Relaxed structures from a DFT study of an adlayer of atomic F on Mo(321)

They can include metastable forms and reference structures, such as a clean host or a free molecule. Learned potentials proposed many of the starting structures, and made any amorphous part.

A slab (F19Mo66), relaxed in rev-vdW-DF2 with the first 30 atoms held:
85
Lattice="9.9571 0 0 -1.9914 11.1768 0 0 0 25" pbc="T T F"
Mo 0 0 6
Mo 7.966 1.863 6
Mo 5.974 3.726 6
Mo 3.983 5.588 6
Mo 1.991 7.451 6
Mo 0 9.314 6
Mo 2.987 0.532 6.841
Mo 0.996 2.395 6.841
Mo 8.961 4.258 6.841
Mo 6.97 6.121 6.841
Mo 4.978 7.983 6.841
Mo 2.987 9.846 6.841
Mo 5.974 1.065 7.683
Mo 3.983 2.927 7.683
Mo 1.991 4.79 7.683
Mo 0 6.653 7.683
Mo 7.966 8.516 7.683
Mo 5.974 10.379 7.683
Mo 8.961 1.597 8.525
Mo 6.97 3.46 8.525
Mo 4.978 5.322 8.525
Mo 2.987 7.185 8.525
Mo 0.996 9.048 8.525
Mo -0.996 10.911 8.525
Mo 3.983 0.266 9.366
Mo 1.991 2.129 9.366
Mo 0 3.992 9.366
Mo 7.966 5.854 9.366
Mo 5.974 7.717 9.366
Mo 3.983 9.58 9.366
Mo 6.978 0.819 10.178
Mo 4.988 2.656 10.205
Mo 3.001 4.528 10.232
Mo 1.017 6.393 10.208
Mo -0.974 8.263 10.192
Mo 6.977 10.116 10.182
Mo 0.033 1.323 11.068
Mo 7.99 3.2 11.101
Mo 6.005 5.026 11.093
Mo 4.035 6.9 11.067
Mo 2.041 8.761 11.068
Mo 0.05 10.637 11.069
Mo 4.998 9.355 11.828
Mo 2.972 1.873 11.943
Mo 1.01 3.726 11.906
Mo -0.975 5.593 11.873
Mo 7.005 7.438 11.855
Mo 2.999 11.163 11.925
Mo 7.957 0.486 12.704
Mo 5.939 2.309 12.682
Mo 3.916 4.168 12.729
Mo -0.004 7.989 12.691
Mo 7.924 9.816 12.718
Mo 1.981 6.15 12.752
Mo 5.104 6.774 13.417
Mo 0.921 1.013 13.534
Mo 1.028 10.426 13.492
Mo 8.997 2.978 13.574
Mo 3.1 8.513 13.595
Mo 7.217 4.904 13.796
Mo 0.029 5.43 14.317
Mo 7.956 7.209 14.328
Mo 5.946 9.027 14.297
F 5.179 5.007 14.445
Mo 4.023 1.712 14.469
Mo 1.704 3.372 14.503
F 2.944 4.979 14.476
Mo 4.019 11 14.465
F 0.18 8.923 14.612
F 5.709 2.794 14.72
F 1.934 7.152 14.656
F -1.773 10.634 14.687
F 7.704 0.967 14.764
F 2.515 0.418 15.162
F 7.925 3.507 15.219
F 4.327 7.617 15.216
F 2.502 9.727 15.178
F 0.319 2.025 15.283
F 7.091 5.837 15.652
F -0.523 6.727 15.755
F 7.237 8.453 15.789
F 3.131 2.839 15.939
F 5.131 10.028 15.899
F 5.125 0.83 16.015
F 0.893 4.524 15.979

A slab (F20Mo66), relaxed in rev-vdW-DF2 with the first 30 atoms held:
86
Lattice="9.9571 0 0 -1.9914 11.1768 0 0 0 25" pbc="T T F"
Mo 0 0 6
Mo 7.966 1.863 6
Mo 5.974 3.726 6
Mo 3.983 5.588 6
Mo 1.991 7.451 6
Mo 0 9.314 6
Mo 2.987 0.532 6.841
Mo 0.996 2.395 6.841
Mo 8.961 4.258 6.841
Mo 6.97 6.121 6.841
Mo 4.978 7.983 6.841
Mo 2.987 9.846 6.841
Mo 5.974 1.065 7.683
Mo 3.983 2.927 7.683
Mo 1.991 4.79 7.683
Mo 0 6.653 7.683
Mo 7.966 8.516 7.683
Mo 5.974 10.379 7.683
Mo 8.961 1.597 8.525
Mo 6.97 3.46 8.525
Mo 4.978 5.322 8.525
Mo 2.987 7.185 8.525
Mo 0.996 9.048 8.525
Mo -0.996 10.911 8.525
Mo 3.983 0.266 9.366
Mo 1.991 2.129 9.366
Mo 0 3.992 9.366
Mo 7.966 5.854 9.366
Mo 5.974 7.717 9.366
Mo 3.983 9.58 9.366
Mo 6.977 0.799 10.19
Mo 4.99 2.663 10.182
Mo 3.016 4.524 10.217
Mo 1.031 6.373 10.226
Mo -0.968 8.252 10.163
Mo 6.99 10.115 10.158
Mo 0.033 1.302 11.053
Mo 7.986 3.178 11.057
Mo 5.989 5.046 11.111
Mo 4.002 6.87 11.123
Mo 2.037 8.762 11.069
Mo 0.051 10.625 11.08
Mo 4.974 0.041 11.906
Mo 2.999 1.872 11.937
Mo -0.949 5.6 11.861
Mo 6.998 7.444 11.858
Mo 4.981 9.306 11.878
Mo 1.022 3.752 11.955
Mo 7.896 0.424 12.644
Mo 7.946 9.747 12.608
Mo 5.949 2.375 12.696
Mo 3.984 4.148 12.727
Mo 0.02 7.909 12.686
Mo 1.977 6.048 12.793
Mo 9.004 2.946 13.386
Mo 3.1 8.627 13.454
Mo 1.08 1.119 13.591
Mo 7.074 4.889 13.556
Mo 0.984 10.349 13.637
Mo 5.333 6.807 13.809
Mo 8.096 7.319 14.309
Mo 6.038 9.137 14.331
F 9.058 1.073 14.353
F 6.879 1.427 14.389
F -1.154 10.458 14.447
F 5.086 3.062 14.503
F 3.379 6.937 14.532
Mo 3.842 10.836 14.527
Mo 3.816 1.442 14.621
F 3.193 4.707 14.587
Mo -0.271 5.103 14.57
Mo 1.788 3.259 14.661
F 1.216 6.394 14.743
F 0.405 8.619 14.67
F 5.785 5.269 15.124
F 8.153 3.781 15.184
F 2.926 9.317 15.473
F 0.878 1.752 15.607
F 0.872 11.123 15.585
F 5.339 7.705 15.686
F 7.604 8.713 15.689
F 5.396 10.42 15.812
F 8.811 6.325 15.979
F 5.144 0.816 16.071
F 3.126 2.644 16.127
F 0.797 4.298 16.145

A slab (F20Mo66), relaxed in rev-vdW-DF2 with the first 30 atoms held:
86
Lattice="9.9571 0 0 -1.9914 11.1768 0 0 0 25" pbc="T T F"
Mo 0 0 6
Mo 7.966 1.863 6
Mo 5.974 3.726 6
Mo 3.983 5.588 6
Mo 1.991 7.451 6
Mo 0 9.314 6
Mo 2.987 0.532 6.841
Mo 0.996 2.395 6.841
Mo 8.961 4.258 6.841
Mo 6.97 6.121 6.841
Mo 4.978 7.983 6.841
Mo 2.987 9.846 6.841
Mo 5.974 1.065 7.683
Mo 3.983 2.927 7.683
Mo 1.991 4.79 7.683
Mo 0 6.653 7.683
Mo 7.966 8.516 7.683
Mo 5.974 10.379 7.683
Mo 8.961 1.597 8.525
Mo 6.97 3.46 8.525
Mo 4.978 5.322 8.525
Mo 2.987 7.185 8.525
Mo 0.996 9.048 8.525
Mo -0.996 10.911 8.525
Mo 3.983 0.266 9.366
Mo 1.991 2.129 9.366
Mo 0 3.992 9.366
Mo 7.966 5.854 9.366
Mo 5.974 7.717 9.366
Mo 3.983 9.58 9.366
Mo 6.993 0.804 10.177
Mo 4.998 2.663 10.183
Mo 3.006 4.525 10.213
Mo 1.019 6.393 10.177
Mo -0.976 8.251 10.183
Mo 6.989 10.113 10.213
Mo 0.031 1.321 11.068
Mo 7.999 3.188 11.105
Mo 6.01 5.031 11.074
Mo 4.013 6.91 11.068
Mo 2.025 8.777 11.104
Mo 0.036 10.619 11.074
Mo 3.003 1.857 11.92
Mo 1.011 3.752 11.882
Mo -0.978 5.586 11.886
Mo 6.986 7.446 11.92
Mo 4.994 9.341 11.882
Mo 3.005 11.174 11.886
Mo 5.99 2.317 12.65
Mo 3.906 4.176 12.682
Mo 0.016 7.905 12.65
Mo 7.889 9.765 12.682
Mo 7.94 0.528 12.759
Mo 1.965 6.117 12.759
Mo 1.061 1.127 13.364
Mo 5.044 6.716 13.364
Mo 8.913 2.934 13.693
Mo 7.224 4.889 13.719
Mo 2.939 8.522 13.693
Mo 1.25 10.478 13.718
F 5.15 4.918 14.33
Mo -0.033 5.363 14.342
F -0.824 10.505 14.33
Mo 3.95 10.951 14.342
F 2.942 4.955 14.44
F 6.926 10.545 14.44
Mo 4.004 1.727 14.494
Mo 1.756 3.326 14.501
Mo 7.987 7.315 14.494
Mo 5.74 8.915 14.501
F 7.886 1.427 14.715
F 5.714 2.779 14.676
F 1.914 7.014 14.715
F -0.26 8.367 14.676
F 0.436 1.937 15.257
F 7.955 3.762 15.344
F 4.419 7.526 15.257
F 1.981 9.35 15.344
F 2.818 0.431 15.459
F 6.8 6.02 15.459
F 5.22 0.813 15.932
F -0.755 6.401 15.932
F 3.185 2.919 15.96
F 0.902 4.453 15.961
F 7.168 8.507 15.961
F 4.885 10.042 15.961

A slab (F20Mo66), relaxed in rev-vdW-DF2 with the first 30 atoms held:
86
Lattice="9.9571 0 0 -1.9914 11.1768 0 0 0 25" pbc="T T F"
Mo 0 0 6
Mo 7.966 1.863 6
Mo 5.974 3.726 6
Mo 3.983 5.588 6
Mo 1.991 7.451 6
Mo 0 9.314 6
Mo 2.987 0.532 6.841
Mo 0.996 2.395 6.841
Mo 8.961 4.258 6.841
Mo 6.97 6.121 6.841
Mo 4.978 7.983 6.841
Mo 2.987 9.846 6.841
Mo 5.974 1.065 7.683
Mo 3.983 2.927 7.683
Mo 1.991 4.79 7.683
Mo 0 6.653 7.683
Mo 7.966 8.516 7.683
Mo 5.974 10.379 7.683
Mo 8.961 1.597 8.525
Mo 6.97 3.46 8.525
Mo 4.978 5.322 8.525
Mo 2.987 7.185 8.525
Mo 0.996 9.048 8.525
Mo -0.996 10.911 8.525
Mo 3.983 0.266 9.366
Mo 1.991 2.129 9.366
Mo 0 3.992 9.366
Mo 7.966 5.854 9.366
Mo 5.974 7.717 9.366
Mo 3.983 9.58 9.366
Mo 6.984 0.791 10.167
Mo 4.996 2.665 10.186
Mo 3.008 4.523 10.175
Mo 1.028 6.386 10.225
Mo -0.967 8.236 10.186
Mo 6.986 10.115 10.172
Mo 0.046 1.315 11.064
Mo 7.992 3.168 11.072
Mo 5.995 5.05 11.106
Mo 3.991 6.9 11.142
Mo 2.047 8.757 11.089
Mo 0.052 10.625 11.057
Mo 6.981 7.456 11.849
Mo 4.982 0.008 11.874
Mo 2.995 1.886 11.909
Mo 1.013 3.745 11.928
Mo -0.956 5.574 11.903
Mo 4.996 9.285 11.897
Mo 7.949 0.418 12.627
Mo 7.997 9.732 12.638
Mo 5.947 2.272 12.658
Mo 3.97 4.245 12.661
Mo 2.014 6 12.713
Mo -0.029 7.893 12.709
Mo 7.022 4.88 13.47
Mo 1.013 1.131 13.582
Mo 9.045 2.966 13.596
Mo 1.055 10.465 13.57
Mo 3.141 8.677 13.73
Mo 5.326 6.82 13.923
F 4.893 3.218 14.306
Mo 8.1 7.25 14.344
Mo 6.095 9.144 14.337
F 7.082 2.935 14.366
Mo 3.993 10.927 14.35
F 8.875 1.082 14.456
Mo 3.859 1.479 14.541
F 3.161 4.847 14.489
F 0.959 8.693 14.545
F -1.01 10.46 14.463
Mo 1.848 3.288 14.619
Mo -0.169 5.132 14.618
F 1.282 6.494 14.593
F 3.496 7.073 14.892
F 5.906 5.286 15.187
F 0.906 1.783 15.587
F 8.841 3.679 15.606
F 7.743 8.761 15.641
F 3.181 9.468 15.647
F 1.071 11.14 15.578
F 5.522 10.535 15.715
F 5.424 1.08 15.818
F 5.567 7.731 15.782
F -0.982 6.436 16.007
F 3.187 2.674 16.064
F 1.14 4.486 16.113

A slab (F24Mo66), relaxed in rev-vdW-DF2 with the first 30 atoms held:
90
Lattice="9.9571 0 0 -1.9914 11.1768 0 0 0 25" pbc="T T F"
Mo 0 0 6
Mo 7.966 1.863 6
Mo 5.974 3.726 6
Mo 3.983 5.588 6
Mo 1.991 7.451 6
Mo 0 9.314 6
Mo 2.987 0.532 6.841
Mo 0.996 2.395 6.841
Mo 8.961 4.258 6.841
Mo 6.97 6.121 6.841
Mo 4.978 7.983 6.841
Mo 2.987 9.846 6.841
Mo 5.974 1.065 7.683
Mo 3.983 2.927 7.683
Mo 1.991 4.79 7.683
Mo 0 6.653 7.683
Mo 7.966 8.516 7.683
Mo 5.974 10.379 7.683
Mo 8.961 1.597 8.525
Mo 6.97 3.46 8.525
Mo 4.978 5.322 8.525
Mo 2.987 7.185 8.525
Mo 0.996 9.048 8.525
Mo -0.996 10.911 8.525
Mo 3.983 0.266 9.366
Mo 1.991 2.129 9.366
Mo 0 3.992 9.366
Mo 7.966 5.854 9.366
Mo 5.974 7.717 9.366
Mo 3.983 9.58 9.366
Mo 6.998 0.815 10.176
Mo 5.014 2.661 10.19
Mo 3.009 4.518 10.197
Mo 1.017 6.365 10.208
Mo -0.984 8.242 10.154
Mo 6.986 10.12 10.161
Mo 0.013 1.311 11.083
Mo 7.98 3.195 11.114
Mo 5.988 5.045 11.138
Mo 4.004 6.898 11.098
Mo 2.042 8.747 11.051
Mo 0.033 10.623 11.056
Mo 4.979 0.033 11.849
Mo 6.993 7.471 11.845
Mo 4.981 9.336 11.842
Mo 2.981 1.859 11.936
Mo 0.997 3.712 11.929
Mo -0.962 5.596 11.91
Mo 7.947 0.373 12.649
Mo 3.945 4.183 12.618
Mo -0.01 7.897 12.631
Mo 7.987 9.741 12.642
Mo 5.973 2.317 12.664
Mo 1.928 6.01 12.697
Mo 1.063 10.396 13.51
Mo 1.038 1.033 13.597
Mo 7.163 5.085 13.734
Mo 5.205 6.897 13.665
Mo 3.115 8.875 13.72
Mo 9.142 3.09 13.77
F 6.541 0.779 14.193
F 4.891 3.162 14.267
F 3.155 6.914 14.287
Mo 5.971 9.139 14.311
F 8.945 1.081 14.41
F 2.983 4.729 14.383
Mo 8.053 7.374 14.365
F 7.14 3.136 14.469
F 0.877 6.056 14.548
F 0.93 8.547 14.463
F -0.978 10.381 14.534
Mo 3.829 1.492 14.589
Mo 1.77 3.143 14.608
F 5.335 5.261 14.808
F 0.977 1.574 15.624
F 5.24 7.622 15.61
Mo 3.388 10.702 15.624
Mo -0.536 5.141 15.7
F 7.473 8.829 15.7
F 1.265 11.014 15.745
F 3.001 8.763 15.789
F 9.009 3.202 15.879
F 7.452 5.403 15.886
F 5.333 10.385 15.889
F -0.648 7.138 16.005
F 5.311 1.477 16.075
F 3.171 2.717 16.082
F 1.237 4.339 16.214
F 3.119 10.484 17.449
F -0.73 5.035 17.549

A slab (F24Mo66), relaxed in rev-vdW-DF2 with the first 30 atoms held:
90
Lattice="9.9571 0 0 -1.9914 11.1768 0 0 0 25" pbc="T T F"
Mo 0 0 6
Mo 7.966 1.863 6
Mo 5.974 3.726 6
Mo 3.983 5.588 6
Mo 1.991 7.451 6
Mo 0 9.314 6
Mo 2.987 0.532 6.841
Mo 0.996 2.395 6.841
Mo 8.961 4.258 6.841
Mo 6.97 6.121 6.841
Mo 4.978 7.983 6.841
Mo 2.987 9.846 6.841
Mo 5.974 1.065 7.683
Mo 3.983 2.927 7.683
Mo 1.991 4.79 7.683
Mo 0 6.653 7.683
Mo 7.966 8.516 7.683
Mo 5.974 10.379 7.683
Mo 8.961 1.597 8.525
Mo 6.97 3.46 8.525
Mo 4.978 5.322 8.525
Mo 2.987 7.185 8.525
Mo 0.996 9.048 8.525
Mo -0.996 10.911 8.525
Mo 3.983 0.266 9.366
Mo 1.991 2.129 9.366
Mo 0 3.992 9.366
Mo 7.966 5.854 9.366
Mo 5.974 7.717 9.366
Mo 3.983 9.58 9.366
Mo -0.974 8.244 10.141
Mo 6.981 10.122 10.143
Mo 6.98 0.816 10.198
Mo 4.999 2.656 10.196
Mo 3.008 4.509 10.239
Mo 1.026 6.348 10.199
Mo 2.039 8.758 11.026
Mo 0.033 10.635 11.028
Mo -0.003 1.328 11.055
Mo 7.981 3.2 11.105
Mo 5.999 5.04 11.139
Mo 4.027 6.85 11.103
Mo 4.938 0.044 11.917
Mo -0.956 5.607 11.9
Mo 7.003 7.488 11.867
Mo 5 9.336 11.868
Mo 2.971 1.84 11.95
Mo 1.019 3.724 11.959
Mo 7.854 0.426 12.602
Mo 0.063 7.913 12.596
Mo 7.979 9.785 12.556
Mo 5.91 2.364 12.684
Mo 3.976 4.176 12.679
Mo 1.899 6.028 12.807
Mo 3.08 8.582 13.322
Mo 0.987 1.001 13.542
Mo 0.901 10.345 13.561
Mo 5.211 6.859 13.652
Mo 7.186 5.168 13.781
Mo 9.194 3.347 13.85
F 8.93 1.335 14.203
F 6.642 1.026 14.272
Mo 8.143 7.387 14.348
F 4.933 2.983 14.43
F 7.174 3.219 14.432
F 3.06 4.671 14.488
F 3.169 6.925 14.49
Mo 6.244 9.237 14.538
Mo 3.701 1.382 14.628
F 0.068 8.632 14.598
F 8.031 10.433 14.587
Mo 1.856 3.085 14.674
F 0.885 6.057 14.691
F 5.37 5.251 14.86
F 2.212 9.373 15.047
Mo 3.982 10.437 15.03
F 5.226 7.733 15.51
F 0.638 11.103 15.515
F 0.868 1.593 15.576
F 9.025 3.129 15.942
Mo -0.465 5.05 15.879
F 5.814 10.745 15.87
F 7.513 5.199 15.96
F 7.501 8.546 15.957
F 5.035 0.843 16.079
F 3.151 2.554 16.207
F -0.693 6.946 16.203
F 1.313 4.282 16.322
F 3.862 9.554 16.652
F -0.69 4.795 17.714

A slab (F24Mo66), relaxed in rev-vdW-DF2 with the first 30 atoms held:
90
Lattice="9.9571 0 0 -1.9914 11.1768 0 0 0 25" pbc="T T F"
Mo 0 0 6
Mo 7.966 1.863 6
Mo 5.974 3.726 6
Mo 3.983 5.588 6
Mo 1.991 7.451 6
Mo 0 9.314 6
Mo 2.987 0.532 6.841
Mo 0.996 2.395 6.841
Mo 8.961 4.258 6.841
Mo 6.97 6.121 6.841
Mo 4.978 7.983 6.841
Mo 2.987 9.846 6.841
Mo 5.974 1.065 7.683
Mo 3.983 2.927 7.683
Mo 1.991 4.79 7.683
Mo 0 6.653 7.683
Mo 7.966 8.516 7.683
Mo 5.974 10.379 7.683
Mo 8.961 1.597 8.525
Mo 6.97 3.46 8.525
Mo 4.978 5.322 8.525
Mo 2.987 7.185 8.525
Mo 0.996 9.048 8.525
Mo -0.996 10.911 8.525
Mo 3.983 0.266 9.366
Mo 1.991 2.129 9.366
Mo 0 3.992 9.366
Mo 7.966 5.854 9.366
Mo 5.974 7.717 9.366
Mo 3.983 9.58 9.366
Mo 7.001 0.79 10.177
Mo 5.02 2.655 10.191
Mo 3.002 4.52 10.196
Mo 1.007 6.387 10.197
Mo -0.99 8.25 10.15
Mo 6.988 10.124 10.205
Mo 2.025 8.765 11.041
Mo 0.03 1.33 11.08
Mo 8.004 3.187 11.109
Mo 6.008 5.027 11.124
Mo 3.98 6.878 11.075
Mo 0.01 10.628 11.067
Mo 4.995 0.012 11.875
Mo 3.008 1.876 11.911
Mo 1.009 3.739 11.912
Mo -0.954 5.638 11.879
Mo 6.943 7.468 11.896
Mo 4.968 9.321 11.87
Mo 7.888 0.513 12.647
Mo 3.93 4.217 12.613
Mo -0.051 7.938 12.628
Mo 6.007 2.264 12.67
Mo 1.962 6.021 12.742
Mo 7.965 9.719 12.674
Mo 3.059 8.598 13.523
Mo 1.06 10.459 13.516
Mo 1.173 1.147 13.577
Mo 7.194 4.99 13.631
Mo 5.028 6.707 13.596
Mo 9.219 3.469 13.888
F 9.055 1.484 14.245
F 4.946 3.167 14.234
F 6.78 10.512 14.247
F 6.623 0.612 14.362
F 3.141 5.09 14.404
Mo 7.957 7.305 14.398
F 0.833 8.639 14.402
F 7.196 3.104 14.518
Mo 1.903 3.385 14.543
Mo 5.749 8.824 14.521
F -0.891 10.444 14.514
Mo 3.909 1.479 14.576
F 1.036 6.291 14.604
F 5.517 5.21 14.858
F 1.07 1.803 15.543
F 4.875 7.379 15.591
F 2.814 8.533 15.601
Mo 3.248 10.518 15.596
Mo -0.383 5.333 15.749
F 1.198 11.042 15.702
F 7.598 5.672 15.913
F 7.266 8.563 15.881
F 3.28 2.845 15.984
F 9.118 3.407 15.988
F -0.561 7.324 15.951
F 5.102 10.019 16.106
F 5.261 1.289 16.154
F 1.402 4.527 16.21
F 2.825 10.188 17.372
F -0.569 5.253 17.6

A slab (F26Mo66), relaxed in rev-vdW-DF2 with the first 30 atoms held:
92
Lattice="9.9571 0 0 -1.9914 11.1768 0 0 0 25" pbc="T T F"
Mo 0 0 6
Mo 7.966 1.863 6
Mo 5.974 3.726 6
Mo 3.983 5.588 6
Mo 1.991 7.451 6
Mo 0 9.314 6
Mo 2.987 0.532 6.841
Mo 0.996 2.395 6.841
Mo 8.961 4.258 6.841
Mo 6.97 6.121 6.841
Mo 4.978 7.983 6.841
Mo 2.987 9.846 6.841
Mo 5.974 1.065 7.683
Mo 3.983 2.927 7.683
Mo 1.991 4.79 7.683
Mo 0 6.653 7.683
Mo 7.966 8.516 7.683
Mo 5.974 10.379 7.683
Mo 8.961 1.597 8.525
Mo 6.97 3.46 8.525
Mo 4.978 5.322 8.525
Mo 2.987 7.185 8.525
Mo 0.996 9.048 8.525
Mo -0.996 10.911 8.525
Mo 3.983 0.266 9.366
Mo 1.991 2.129 9.366
Mo 0 3.992 9.366
Mo 7.966 5.854 9.366
Mo 5.974 7.717 9.366
Mo 3.983 9.58 9.366
Mo 6.997 0.787 10.18
Mo 5.013 2.67 10.179
Mo 2.996 4.523 10.171
Mo 1.013 6.396 10.196
Mo -0.969 8.253 10.169
Mo 6.987 10.106 10.207
Mo 0.032 1.304 11.087
Mo 7.995 3.164 11.075
Mo 5.976 5.022 11.083
Mo 3.973 6.896 11.1
Mo 1.995 8.768 11.102
Mo 0.007 10.618 11.093
Mo 4.988 0.043 11.849
Mo 8.952 5.616 11.795
Mo 3.019 1.914 11.92
Mo 1.034 3.751 11.88
Mo 6.93 7.466 11.884
Mo 4.952 9.32 11.903
Mo 7.889 0.487 12.634
Mo 3.943 4.241 12.626
Mo 1.893 6.021 12.64
Mo 6.019 2.318 12.685
Mo -0.082 7.889 12.69
Mo 7.967 9.711 12.667
Mo 1.149 1.199 13.583
Mo 7.18 4.981 13.593
Mo 5.142 6.705 13.645
Mo 1.086 10.558 13.556
Mo 9.24 3.45 13.794
Mo 3.109 8.956 13.814
F 9.031 1.478 14.214
F 8.451 8.167 14.232
F 6.588 0.746 14.29
F 4.981 3.323 14.266
F 0.461 6.403 14.272
F 2.864 7.014 14.269
F 6.833 10.502 14.254
F 7.195 3.077 14.399
F 0.915 8.713 14.433
F 3.26 4.873 14.497
Mo 5.633 8.932 14.521
F -0.828 10.538 14.54
Mo 3.883 1.656 14.609
Mo 1.876 3.397 14.592
F 5.803 5.36 15.202
F 0.997 1.832 15.56
F 4.803 7.469 15.633
Mo -0.671 5.358 15.744
Mo 7.386 6.79 15.658
Mo 3.231 10.823 15.736
F 3.174 0.108 15.816
F 9.022 3.378 15.838
F 2.823 8.883 15.876
F 5.348 1.612 16.114
F 3.205 2.862 16.099
F 1.353 4.651 16.093
F 7.011 8.772 16.11
F 5.072 10.276 16.117
F -0.761 7.318 16.427
F 6.77 6.296 17.322
F 2.881 10.63 17.547
F 9.054 5.033 17.557

A slab (F26Mo66), relaxed in rev-vdW-DF2 with the first 30 atoms held:
92
Lattice="9.9571 0 0 -1.9914 11.1768 0 0 0 25" pbc="T T F"
Mo 0 0 6
Mo 7.966 1.863 6
Mo 5.974 3.726 6
Mo 3.983 5.588 6
Mo 1.991 7.451 6
Mo 0 9.314 6
Mo 2.987 0.532 6.841
Mo 0.996 2.395 6.841
Mo 8.961 4.258 6.841
Mo 6.97 6.121 6.841
Mo 4.978 7.983 6.841
Mo 2.987 9.846 6.841
Mo 5.974 1.065 7.683
Mo 3.983 2.927 7.683
Mo 1.991 4.79 7.683
Mo 0 6.653 7.683
Mo 7.966 8.516 7.683
Mo 5.974 10.379 7.683
Mo 8.961 1.597 8.525
Mo 6.97 3.46 8.525
Mo 4.978 5.322 8.525
Mo 2.987 7.185 8.525
Mo 0.996 9.048 8.525
Mo -0.996 10.911 8.525
Mo 3.983 0.266 9.366
Mo 1.991 2.129 9.366
Mo 0 3.992 9.366
Mo 7.966 5.854 9.366
Mo 5.974 7.717 9.366
Mo 3.983 9.58 9.366
Mo 6.992 0.777 10.177
Mo 4.99 2.666 10.203
Mo 3.006 4.52 10.168
Mo 1.008 6.404 10.182
Mo -0.972 8.248 10.164
Mo 6.987 10.122 10.21
Mo 7.992 3.163 11.049
Mo 0.017 1.309 11.091
Mo 6.003 5.032 11.08
Mo 3.978 6.892 11.11
Mo 1.996 8.771 11.105
Mo 0.005 10.64 11.095
Mo 1.034 3.713 11.826
Mo 6.966 7.476 11.828
Mo 3.026 1.886 11.913
Mo 8.959 5.592 11.863
Mo 4.947 9.301 11.918
Mo 3 11.174 11.91
Mo 5.987 2.297 12.615
Mo -0.083 7.974 12.624
Mo 7.995 9.727 12.641
Mo 7.825 0.475 12.671
Mo 2.029 5.94 12.69
Mo 3.94 4.273 12.751
Mo 7.098 4.906 13.491
Mo 5.124 6.662 13.54
Mo 1.168 1.24 13.641
Mo 1.15 10.478 13.619
Mo 9.214 3.226 13.669
Mo 3.051 8.576 13.74
F 0.081 6.254 13.868
F 8.366 8.166 14.175
F 6.805 10.409 14.216
F 9.062 1.327 14.283
F 7.22 2.943 14.298
F 5.05 3.164 14.273
Mo 1.848 3.511 14.35
F 0.877 8.607 14.445
F 6.666 0.488 14.498
F 2.49 6.741 14.514
F -0.833 10.519 14.491
Mo 3.885 1.583 14.601
Mo 5.605 8.871 14.56
F 4.28 5.198 14.664
F 1.112 1.808 15.597
F 9.054 3.226 15.739
F 6.957 4.952 15.721
Mo -0.866 5.196 15.661
Mo 7.274 7.025 15.749
F 5.133 7.213 15.748
Mo 3.195 10.698 15.692
F 3.133 0.013 15.761
F 1.121 4.924 15.79
F 2.841 8.731 15.805
F 3.199 3.081 15.868
F 5.234 1.492 16.177
F -0.705 7.154 16.196
F 7.18 8.933 16.173
F 4.977 9.992 16.225
F 8.86 4.868 17.47
F 6.85 6.698 17.509
F 2.776 10.496 17.485

A slab (F26Mo66), relaxed in rev-vdW-DF2 with the first 30 atoms held:
92
Lattice="9.9571 0 0 -1.9914 11.1768 0 0 0 25" pbc="T T F"
Mo 0 0 6
Mo 7.966 1.863 6
Mo 5.974 3.726 6
Mo 3.983 5.588 6
Mo 1.991 7.451 6
Mo 0 9.314 6
Mo 2.987 0.532 6.841
Mo 0.996 2.395 6.841
Mo 8.961 4.258 6.841
Mo 6.97 6.121 6.841
Mo 4.978 7.983 6.841
Mo 2.987 9.846 6.841
Mo 5.974 1.065 7.683
Mo 3.983 2.927 7.683
Mo 1.991 4.79 7.683
Mo 0 6.653 7.683
Mo 7.966 8.516 7.683
Mo 5.974 10.379 7.683
Mo 8.961 1.597 8.525
Mo 6.97 3.46 8.525
Mo 4.978 5.322 8.525
Mo 2.987 7.185 8.525
Mo 0.996 9.048 8.525
Mo -0.996 10.911 8.525
Mo 3.983 0.266 9.366
Mo 1.991 2.129 9.366
Mo 0 3.992 9.366
Mo 7.966 5.854 9.366
Mo 5.974 7.717 9.366
Mo 3.983 9.58 9.366
Mo 6.989 0.787 10.18
Mo 5 2.667 10.193
Mo 3.004 4.517 10.186
Mo 1.01 6.393 10.204
Mo -0.964 8.252 10.174
Mo 6.987 10.116 10.203
Mo 0.039 1.304 11.082
Mo 7.994 3.155 11.064
Mo 5.978 5.012 11.063
Mo 3.966 6.898 11.057
Mo 1.989 8.771 11.11
Mo 0.012 10.622 11.101
Mo 8.907 5.599 11.805
Mo 6.949 7.487 11.837
Mo 4.985 0.024 11.875
Mo 3.032 1.92 11.95
Mo 1.043 3.748 11.882
Mo 4.957 9.318 11.912
Mo 7.871 0.498 12.623
Mo 1.893 6.01 12.634
Mo 5.988 2.325 12.687
Mo 3.973 4.259 12.71
Mo -0.09 7.891 12.695
Mo 7.951 9.714 12.673
Mo 7.083 5.048 13.541
Mo 5.111 6.673 13.467
Mo 1.165 1.204 13.58
Mo 1.109 10.552 13.587
Mo 9.267 3.448 13.775
Mo 3.14 8.917 13.832
F 9.045 1.483 14.167
F 0.371 6.367 14.194
F 6.777 10.534 14.238
F 6.58 0.743 14.3
F 7.234 3.066 14.274
F 2.918 6.964 14.272
F 8.465 8.189 14.255
F 5.021 3.315 14.363
F 0.961 8.686 14.448
Mo 5.707 8.887 14.548
F -0.851 10.536 14.52
Mo 1.879 3.394 14.614
F 3.292 4.832 14.63
Mo 3.881 1.656 14.665
F 0.997 1.812 15.562
F 5.13 7.121 15.624
Mo 3.23 10.772 15.739
F 3.158 0.069 15.82
F 9.028 3.271 15.824
F 6.992 4.994 15.769
Mo -0.823 5.245 15.769
Mo 7.289 7.055 15.775
F 2.969 8.778 15.877
F 1.141 4.865 16.038
F 5.072 10.206 16.12
F 5.332 1.562 16.16
F 3.156 2.854 16.169
F 7.167 8.98 16.171
F -0.732 7.212 16.353
F 6.76 6.752 17.513
F 2.853 10.527 17.54
F 8.833 4.892 17.567
